Relaxed surfaces of In4As3S (I-42m)

Miller indices refer to the conventional cell with roughly a = 6.2 Å, c = 12.4 Å. A slab's termination, or an adsorbate's site, needn't be the most stable one. Unless it was free, the lattice is the bulk crystal's, which may come from another functional.

A (101) slab (18 As, 24 In and 6 S atoms), relaxed in r2SCAN+rVV10:
48
Lattice="6.1295 0 0 0 13.6449 0 0 0 30.7687" pbc="T T F"
S 0.043 5.304 7.518
As 2.922 8.132 8.334
As 0.057 1.044 8.393
In 1.131 3.398 8.51
In 3.73 10.631 8.668
In 4.58 6.231 9.16
In 1.736 12.774 9.255
As 3.229 4.007 9.988
As 6.104 10.841 9.973
In 1.474 8.679 10.44
In 4.753 1.838 10.481
As 6.118 6.698 11.322
As 3.146 13.592 11.393
In 1.63 4.723 11.975
In 4.687 11.558 12.058
S 3.074 9.504 12.628
S 0.084 2.671 12.651
In 4.627 7.486 13.318
In 1.61 0.659 13.371
As 3.122 5.429 14.045
As 0.096 12.251 14.083
In 4.661 3.371 14.667
In 1.609 10.169 14.666
As 3.132 1.33 15.418
As 0.067 8.123 15.351
In 1.596 6.082 16.102
In 4.673 12.929 16.103
As 0.057 4.025 16.723
As 3.16 10.847 16.685
In 4.675 8.795 17.397
In 1.563 1.967 17.45
S 3.148 6.783 18.118
S 0.009 13.594 18.14
In 1.623 11.54 18.71
In 4.695 4.73 18.794
As 3.053 2.755 19.447
As 0.081 9.507 19.376
In 4.539 0.774 20.329
In 1.688 7.616 20.287
As 0.164 5.447 20.78
As 3.04 12.258 20.795
In 4.801 10.325 21.513
In 1.515 3.223 21.609
In 0.665 12.467 22.1
In 4.195 6.055 22.259
As 5.986 1.322 22.434
As 3.122 8.41 22.375
S 3.108 4.149 23.25

A (101) slab (9 As, 12 In and 3 S atoms), relaxed in r2SCAN+rVV10 with the first 10 atoms held:
24
Lattice="6.1295 0 0 -3.0647 6.8224 0 0 0 30.0855" pbc="T T F"
In 1.531 4.741 11.963
S 0 2.692 12.646
In 1.531 0.644 13.329
As 3.065 5.415 14.015
In 4.599 3.366 14.698
As 3.065 1.316 15.384
In 1.534 6.088 16.071
As 0 4.038 16.753
In 1.531 1.988 17.439
S 3.065 6.761 18.122
S 0.08 5.44 7.532
As -0.193 1.208 8.328
In 1.057 3.458 8.489
In -1.575 6.191 9.182
As 3.141 4.031 10
In 4.627 1.878 10.501
As -0.039 6.761 11.314
In -1.493 4.736 18.813
As 3.062 2.704 19.419
In 4.583 0.754 20.335
As -0.052 5.447 20.891
In 1.598 3.396 21.57
In -2.479 5.636 22.172
As -0.053 1.416 22.396

A (111) slab (18 As, 24 In and 6 S atoms), relaxed in r2SCAN+rVV10 with the first 20 atoms held:
48
Lattice="8.6684 0 0 -4.3342 12.9382 0 0 0 26.0832" pbc="T T F"
In 0 3.583 10.741
In 4.334 3.581 10.746
As 0 11.486 11.254
S 4.334 11.486 11.254
In -2.17 12.922 11.764
In 2.17 12.922 11.764
As -2.167 7.889 12.275
As 2.167 7.889 12.275
In 0 9.324 12.788
In 4.334 9.326 12.783
As 0 4.291 13.296
S 4.334 4.291 13.296
In 2.17 5.727 13.806
In 6.499 5.727 13.806
As 2.167 0.694 14.317
As 6.501 0.694 14.317
In 0 2.129 14.829
In 4.334 2.131 14.825
S 0 10.034 15.338
As 4.334 10.034 15.338
As 4.334 12.509 6.986
S 0 12.659 7.429
As -2.139 9.096 8.002
As 2.139 9.096 8.002
In 2.083 0.627 8.119
In 6.585 0.627 8.119
In 4.334 10.35 8.678
In 0 10.345 8.82
As 4.334 5.558 9.072
S 0 5.723 9.44
In -2.243 7.09 9.708
In 2.243 7.09 9.708
As 2.156 2.128 10.242
As 6.512 2.128 10.242
In -2.12 11.443 15.879
In 2.12 11.443 15.879
In 4.334 7.472 16.248
As -2.021 6.356 16.348
As 2.021 6.356 16.348
S 0 2.714 17.243
As 4.334 3.061 17.252
In 0 8.059 17.443
In 0 0.341 18.088
In 4.334 0.626 18.09
In 2.069 4.335 18.427
In 6.6 4.335 18.427
As -2.086 11.969 18.454
As 2.086 11.969 18.454

A (213) slab (15 As, 20 In and 5 S atoms), relaxed in r2SCAN+rVV10 with the first 16 atoms held:
40
Lattice="7.4792 0 0 2.5117 13.4738 0 0 0 25.4187" pbc="T T F"
As 6.195 0.239 10.579
In 2.469 11.39 10.865
S 2.456 2.331 11.147
In 3.697 0.01 11.431
As 6.195 4.422 11.715
In 7.439 2.1 11.997
As 2.456 6.513 12.283
In 3.697 4.188 12.566
As 6.195 8.605 12.851
In 7.436 6.281 13.137
S 2.456 10.696 13.419
In 3.697 8.375 13.704
As 6.195 12.787 13.987
In 7.439 10.465 14.27
As 7.423 1.405 14.556
In 3.697 12.553 14.839
As 1.177 1.571 7.01
As 4.911 3.564 7.606
In 5.353 13.271 7.949
As 1.203 5.64 8.145
In 6.394 1.56 8.299
In 2.446 3.383 8.523
In 6.273 5.261 9.144
S 4.964 7.492 9.155
As 8.779 9.681 9.267
In 2.426 7.335 9.709
As 4.978 11.612 10.04
In 6.391 9.279 10.262
As 3.464 3.418 15.121
In 4.939 1.213 15.388
S 7.329 5.54 15.581
In 4.857 5.503 15.791
As 3.514 7.704 16.283
In 0.992 3.02 16.723
As 7.521 9.602 16.774
In 4.912 9.818 16.981
In 8.694 11.849 17.417
As 3.805 12.108 17.453
S 4.93 0.41 17.722
In 8.496 7.002 17.723

A (112) slab (9 As, 12 In and 3 S atoms), relaxed in r2SCAN+rVV10 with the first 12 atoms held:
24
Lattice="7.4792 0 0 0 8.6684 0 0 0 24.9383" pbc="T T F"
In 4.98 0 10.706
In 1.242 2.17 10.704
In 4.983 4.334 10.702
In 1.242 6.499 10.704
S 4.968 0 13.353
As 1.228 2.167 13.353
As 4.968 4.334 13.353
As 1.228 6.501 13.353
In 2.471 0 14.234
In 6.209 2.165 14.236
In 2.469 4.334 14.238
In 6.209 6.504 14.236
In 2.414 0 7.854
In 2.464 4.334 7.91
As 3.706 2.19 9.631
As 3.706 6.479 9.631
As 0.004 0 9.687
S 0.02 4.334 9.923
S 2.471 4.334 16.764
As 2.564 0 16.883
In 3.999 2.247 16.9
As 6.448 3.102 16.853
As 6.448 5.567 16.853
In 3.999 6.422 16.9

A (102) slab (15 As, 20 In and 5 S atoms), relaxed in r2SCAN+rVV10:
40
Lattice="6.1295 0 0 0 17.2886 0 0 0 22.987" pbc="T T F"
In 1.783 10.765 6.589
As 6.002 4.293 7.011
As 6.063 12.942 6.956
As 6.059 17.254 7.003
S 0.053 8.561 7.375
In 1.177 2.141 7.706
In 1.131 15.042 7.738
In 1.139 6.407 7.806
As 3.067 10.854 9.178
In 4.845 12.801 9.223
In 4.646 4.303 9.282
In 4.668 8.8 9.349
In 4.687 17.197 9.259
As 3.165 2.113 9.398
As 3.194 6.515 9.404
S 3.147 15.082 9.39
In 1.691 10.812 11.394
In 1.557 2.084 11.5
S 0.044 4.298 11.494
In 1.557 6.512 11.487
As 0.047 8.685 11.535
As 0.094 12.942 11.494
As 0.047 17.199 11.452
In 1.691 15.072 11.593
As 3.194 2.081 13.583
As 3.165 6.483 13.589
S 3.147 10.803 13.597
In 4.668 17.084 13.638
In 4.646 4.293 13.705
In 4.687 8.688 13.728
In 4.845 13.084 13.764
As 3.067 15.031 13.809
In 1.139 2.189 15.181
In 1.131 10.842 15.249
In 1.177 6.455 15.281
S 0.053 0.035 15.612
As 6.002 4.303 15.976
As 6.059 8.63 15.984
As 6.063 12.942 16.031
In 1.783 15.12 16.398

A (211) slab (12 As, 16 In and 4 S atoms), relaxed in r2SCAN+rVV10 with the first 12 atoms held:
32
Lattice="7.4792 0 0 -0.0558 11.4488 0 0 0 24.7055" pbc="T T F"
In 4.952 7.364 10.516
S 2.456 8.179 10.849
In 3.726 3.272 11.186
As 1.228 4.09 11.518
In 2.443 10.63 11.852
As 0 0 12.187
In 1.214 6.543 12.519
As 6.195 7.359 12.855
In 7.464 2.454 13.19
S 4.968 3.269 13.524
In 6.182 9.81 13.86
As 3.684 10.628 14.192
As 1.02 5.582 7.396
In 2.312 0.694 7.531
In 3.02 3.764 7.689
S 7.348 1.686 8.424
In 0.676 7.662 8.831
As 5.98 9.064 8.755
In 7.298 4.063 9.196
As 4.82 4.935 9.506
In 6.147 0.026 9.887
As 3.639 0.84 10.133
In 4.895 5.684 14.591
As 2.43 6.757 14.879
In 3.967 1.584 15.143
As 1.484 2.467 15.419
In 0.829 4.934 15.883
S 7.266 10.024 16.151
In 7.142 0.982 16.481
In 2.568 9.292 16.543
As 5.912 4.875 16.946
As 5.219 2.516 17.327

A (114) slab (30 As, 40 In and 10 S atoms), relaxed in r2SCAN+rVV10 with the first 24 atoms held:
80
Lattice="11.449 0 0 4.8859 16.0465 0 0 0 26.8054" pbc="T T F"
In 8.123 0.978 12.156
As 10.574 1.983 12.156
In 6.48 4.994 12.156
As 8.933 5.995 12.156
In 4.841 9.001 12.156
As 7.292 10.007 12.156
In 14.647 13.018 12.156
As 5.652 14.018 12.156
In 0.759 0.31 13.402
S 3.209 1.312 13.403
In 10.563 4.32 13.405
As 13.017 5.324 13.403
In 8.926 8.334 13.402
S 11.376 9.336 13.403
In 7.282 12.344 13.405
As 9.735 13.347 13.403
As 7.292 0.641 14.649
In 3.2 3.648 14.649
As 5.652 4.653 14.649
In 13.007 7.664 14.649
As 4.011 8.665 14.649
In 11.368 11.671 14.649
As 13.819 12.676 14.649
In 9.725 15.687 14.649
As 7.532 0.899 7.017
As 5.845 5.027 7.096
In 5.083 0.714 7.853
In 4.042 3.347 7.869
As 4.967 16.039 8.211
In 7.469 3.271 8.345
As 8.372 8.096 8.296
S 9.85 4.07 8.636
In 5.969 7.167 8.635
S 6.579 11.912 8.632
In 13.909 15.743 8.722
In 4.878 9.986 8.829
As 12.346 7.412 9.384
As 10.767 11.405 9.407
In 11.381 2.27 9.629
In 6.367 14.282 9.631
In 9.892 6.469 9.698
In 8.383 10.336 9.704
As 8.892 15.284 9.76
As 2.334 3.403 9.856
In 12.167 9.639 10.758
As 6.474 2.66 10.859
In 2.231 5.83 10.906
As 14.643 10.676 10.864
In 10.524 13.508 10.871
S 12.99 14.697 10.942
In 3.989 1.628 10.968
S 4.812 6.647 11.039
In 5.694 7.01 15.703
As 8.111 8.042 15.794
As 0.099 0.01 15.932
In 7.394 3.02 15.864
S 9.726 4.152 15.861
In 4.085 11.043 15.877
S 6.55 11.886 15.869
In 14.005 15.086 15.859
As 2.27 3.254 17.055
In 9.716 6.481 17.139
As 8.814 15.395 17.125
As 12.267 7.191 17.152
In 8.134 10.261 17.198
As 10.601 11.361 17.196
In 10.948 13.993 17.634
In 4.377 1.911 17.677
In 11.095 2.186 17.723
In 12.589 9.691 17.817
In 6.111 14.141 17.756
S 4.693 6.58 18.054
S 13.175 14.653 18.17
As 6.795 2.613 18.435
As 3.4 10.866 18.457
In 6.712 5.184 18.758
In 5.141 8.968 18.806
In 2.213 5.355 18.933
As 8.556 6.811 19.578
As 7.605 9.094 19.605
